Relaxed structures from a DFT study of gaseous Si(NH2)3; name: triamidosilicon

They can include metastable forms and fragments. An ion may have rearranged or come apart. Learned potentials proposed many of the starting structures.

The cation of Si(NH2)3 (6 H, 3 N and 1 Si atoms, charge +1, singlet), relaxed in ωB97X-D3(BJ):
10
pbc="F F F"
Si 0 0 0.001
N -1.053 -1.134 -0.563
H -0.882 -2.128 -0.515
H -1.938 -0.91 -0.994
N -0.501 1.553 0.217
H -1.472 1.83 0.234
H 0.129 2.331 0.346
N 1.554 -0.419 0.346
H 2.181 0.158 0.888
H 1.983 -1.28 0.039

The anion of Si(NH2)3 (6 H, 3 N and 1 Si atoms, charge -1, singlet), relaxed in ωB97X-D3(BJ):
10
pbc="F F F"
Si 0.254 0.474 -0.7
N -1.505 0.254 -0.254
H -2.02 -0.189 -1.007
H -1.949 1.148 -0.074
N 0.7 1.108 0.938
H 1.67 1.377 1.032
H 0.436 0.509 1.718
N 0.577 -1.308 -0.743
H 1.52 -1.557 -1.01
H 0.317 -1.816 0.1
